Relaxed structures: Pnma SnS(100) on R-3m KDyS2(10-14)

2 cells of SnS(100) on 1 of KDyS2(10-14), with [010] along [1-210]; the film is strained by +1.4% and −2.5% in the plane and +0.7% along its normal. The learned potential PET-MAD placed the film on the substrate, for up to three pairs of terminations. DFT then relaxed up to 6 Å on each side of the interface, with the rest of the substrate held and the rest of the film rigid, and the same atoms of each slab alone.

The interface (7 Dy, 7 K, 30 S and 16 Sn atoms), relaxed in r2SCAN+rVV10:
60
Lattice="4.0184 0 0 0 8.6279 0 0 0 53.76" pbc="T T F"
K 0.005 5.969 6.617
S 2.012 8.453 6.612
Dy 0 1.564 6.996
S 2.011 3.482 6.964
S 0.001 1.685 9.641
Dy 2.009 3.602 9.713
K 2.011 7.853 9.714
S 0 5.452 9.892
S 2.009 3.582 12.49
K 0 1.142 12.671
Dy 0 5.456 12.671
S 2.009 7.329 12.851
S 0 5.454 15.424
K 2.009 3.013 15.605
Dy 2.009 7.327 15.605
S 0 0.573 15.785
S 2.009 7.325 18.358
Dy 0 0.571 18.539
K 0 4.885 18.539
S 2.009 2.444 18.719
S 0 0.576 21.302
Dy 2.009 2.444 21.462
K 2.01 6.775 21.468
S 0 4.323 21.648
S 2.01 2.486 24.199
Dy 0.001 4.34 24.37
K 0 0.04 24.514
S 2.01 6.184 24.536
Sn 2.014 2.002 27.305
S 0.006 3.836 27.352
Sn 2.014 6.284 27.416
S 0.006 8.097 27.644
S 2.016 1.709 29.931
S 2.016 5.986 30.158
Sn 0.007 8.596 30.228
Sn 0.007 4.298 30.32
Sn 2.018 3.178 32.95
Sn 2.018 7.492 32.95
S 0.005 1.472 33.297
S 0.005 5.786 33.297
S 2.018 3.63 35.541
S 2.018 7.944 35.541
Sn 0.009 1.024 35.888
Sn 0.009 5.337 35.888
Sn 2.014 2.028 38.572
Sn 2.014 6.342 38.572
S 0.01 3.731 38.921
S 0.01 8.045 38.921
S 2.014 1.573 41.158
S 2.014 5.887 41.158
Sn 0.004 4.183 41.509
Sn 0.004 8.497 41.509
Sn 2.012 3.249 44.239
Sn 2.012 7.563 44.239
S 0.002 1.526 44.577
S 0.002 5.84 44.577
S 2.016 3.692 46.791
S 2.016 8.006 46.791
Sn 0.006 1.118 47.143
Sn 0.006 5.432 47.143

The strained slab of Pnma SnS(100) alone (16 S and 16 Sn atoms), relaxed in r2SCAN+rVV10:
32
Lattice="4.0184 0 0 0 8.6279 0 0 0 33.6" pbc="T T F"
Sn 2.016 1.937 6.896
Sn 2.016 6.25 6.895
S 0.007 3.672 7.254
S 0.007 7.985 7.254
S 2.016 1.523 9.447
S 2.016 5.837 9.447
Sn 0.007 4.103 9.812
Sn 0.007 8.417 9.812
Sn 2.019 3.165 12.521
Sn 2.019 7.479 12.521
S 0.006 1.46 12.868
S 0.006 5.774 12.868
S 2.02 3.617 15.113
S 2.02 7.931 15.113
Sn 0.011 1.011 15.46
Sn 0.011 5.325 15.46
Sn 2.015 2.015 18.144
Sn 2.015 6.329 18.144
S 0.011 3.719 18.493
S 0.011 8.033 18.493
S 2.015 1.561 20.73
S 2.015 5.875 20.73
Sn 0.005 4.17 21.081
Sn 0.005 8.484 21.081
Sn 2.013 3.237 23.811
Sn 2.013 7.551 23.811
S 0.003 1.514 24.149
S 0.003 5.828 24.149
S 2.017 3.68 26.362
S 2.017 7.994 26.362
Sn 0.007 1.105 26.715
Sn 0.007 5.42 26.715
